Relaxed surfaces of ZrBe4N4 (I4/m)

Miller indices refer to the conventional cell with roughly a = 6.8 Å, c = 2.9 Å. A slab's termination, or an adsorbate's site, needn't be the most stable one. Unless it was free, the lattice is the bulk crystal's, which may come from another functional.

A (211) slab (20 Be, 20 N and 5 Zr atoms), relaxed in r2SCAN with the first 17 atoms held:
45
Lattice="5.191 0 0 -1.1748 6.4675 0 0 0 25.4726" pbc="T T F"
N 3.189 1.233 10.785
N 0.422 2.312 10.793
Be 0.046 3.946 11.228
Be 1.851 1.945 11.624
Be 1.382 6.267 11.732
Be 3.187 4.265 12.128
N 1.219 0.511 12.572
N 2.811 5.899 12.564
Zr 4.408 1.744 12.736
N 2.406 2.976 12.901
N -0.361 4.056 12.909
Be -0.737 5.69 13.344
Be 1.068 3.688 13.74
Be 1.773 1.543 13.848
Be 2.404 6.009 14.244
N 3.202 1.175 14.68
N 0.435 2.255 14.688
Be -0.142 0.905 8.109
Be 2.544 2.321 8.056
N 4.22 2.404 8.322
N 1.517 0.977 8.419
N 1.555 3.622 8.358
Zr -0.357 4.424 8.513
N 3.163 6.039 8.723
Be 0.875 2.317 9.185
Be 2.67 0.288 9.419
Be 2.231 4.649 9.455
Be 3.963 2.485 10.068
N 0.8 5.308 10.346
N 3.595 4.135 10.457
Zr 4.002 6.357 10.649
Zr 3.639 3.598 14.823
N 4.046 5.82 15.015
N 1.649 4.647 15.127
Be 4.852 1.002 15.405
Be 0.219 5.306 16.018
Be 0.955 3.199 16.054
Be 2.749 1.17 16.288
N 4.478 3.916 16.75
Zr 2.807 5.531 16.959
N 2.108 2.51 17.054
N 0.894 6.332 17.114
N 4.595 1.083 17.151
Be 1.08 1.166 17.417
Be 3.766 2.582 17.364

A (301) slab (24 Be, 24 N and 6 Zr atoms), relaxed in r2SCAN with the first 20 atoms held:
54
Lattice="6.5734 0 0 2.7833 5.955 0 0 0 25.7444" pbc="T T F"
Be 4.555 1.666 10.985
Be 6.658 5.47 11.13
N 7.786 4.261 11.497
N 4.983 5.242 11.509
Be 6.846 2.852 11.859
Zr 0 0 11.965
Be 2.51 3.103 12.07
N 4.374 0.713 12.421
N 1.571 1.694 12.432
Be 2.699 0.485 12.8
Be 4.802 4.289 12.945
N 5.931 3.081 13.312
N 3.127 4.061 13.324
Be 4.991 1.671 13.674
Zr 7.501 4.774 13.78
Be 7.228 1.922 13.885
N 6.288 0.513 14.247
N 5.302 5.487 14.236
Be 3.627 5.259 14.615
Be 2.947 3.108 14.759
Be 0.987 1.787 7.756
N 2.181 0.656 7.887
N 5.879 1.603 7.881
Zr 4.007 2.135 8.291
Be 4.058 5.306 8.401
Be 5.994 5.494 8.568
N 1.429 3.02 8.768
N 5.131 4.088 8.759
Be 6.347 2.939 9.033
Be 5.773 0.644 9.314
N 4.089 0.423 9.659
N 3.017 5.388 9.652
Be 2.045 4.058 9.922
Zr 1.868 1.422 10.2
Be 4.3 4.302 10.266
N 6.217 1.895 10.609
N 3.426 2.839 10.609
N 4.075 1.935 15.136
N 7.858 2.879 15.135
Be 3.201 0.472 15.478
Zr 5.633 3.352 15.544
Be 5.456 0.716 15.823
N 3.412 4.351 16.085
N 7.268 5.341 16.093
Be 8.302 4.13 16.43
Be 1.155 1.835 16.712
N 2.371 0.686 16.985
N 6.073 1.754 16.976
Be 4.291 5.235 17.177
Be 6.226 5.423 17.343
Zr 3.494 2.639 17.453
N 1.623 3.171 17.863
N 5.32 4.118 17.858
Be 6.514 2.988 17.989
